Relaxed crystal structures

YPdGe2 (Cmcm), relaxed in r2SCAN:
{"group": "Cmcm", "cell": {"a": 4.023, "b": 18.223, "c": 4.226}, "sites": [["Y", "4c", 0, 0.101, 0.25], ["Pd", "4c", 0, 0.3326, 0.25], ["Ge", "4c", 0, 0.465, 0.25], ["Ge", "4c", 0, 0.7468, 0.25]]}

GdPdGe2 (Cmcm), relaxed in r2SCAN:
{"group": "Cmcm", "cell": {"a": 4.139, "b": 17.683, "c": 4.311}, "sites": [["Gd", "4c", 0, 0.1044, 0.25], ["Pd", "4c", 0, 0.3284, 0.25], ["Ge", "4c", 0, 0.4653, 0.25], ["Ge", "4c", 0, 0.747, 0.25]]}

LuPdGe2 (Immm), relaxed in r2SCAN:
{"group": "Immm", "cell": {"a": 4.177, "b": 16.611, "c": 8.644}, "sites": [["Lu", "4j", 0.5, 0, 0.2589], ["Lu", "4g", 0, 0.3026, 0], ["Pd", "8l", 0, 0.1448, 0.2486], ["Ge", "8l", 0, 0.2955, 0.3486], ["Ge", "4g", 0, 0.0714, 0], ["Ge", "4h", 0, 0.0725, 0.5]]}

CePdGe2 (Cmcm), relaxed in r2SCAN:
{"group": "Cmcm", "cell": {"a": 4.361, "b": 17.248, "c": 4.403}, "sites": [["Ce", "4c", 0, 0.1085, 0.25], ["Pd", "4c", 0, 0.3224, 0.25], ["Ge", "4c", 0, 0.4644, 0.25], ["Ge", "4c", 0, 0.749, 0.25]]}

ScNiGe2 (Cmcm), relaxed in r2SCAN:
{"group": "Cmcm", "cell": {"a": 3.842, "b": 17.274, "c": 3.897}, "sites": [["Sc", "4c", 0, 0.1028, 0.25], ["Ni", "4c", 0, 0.3285, 0.25], ["Ge", "4c", 0, 0.4579, 0.25], ["Ge", "4c", 0, 0.749, 0.25]]}
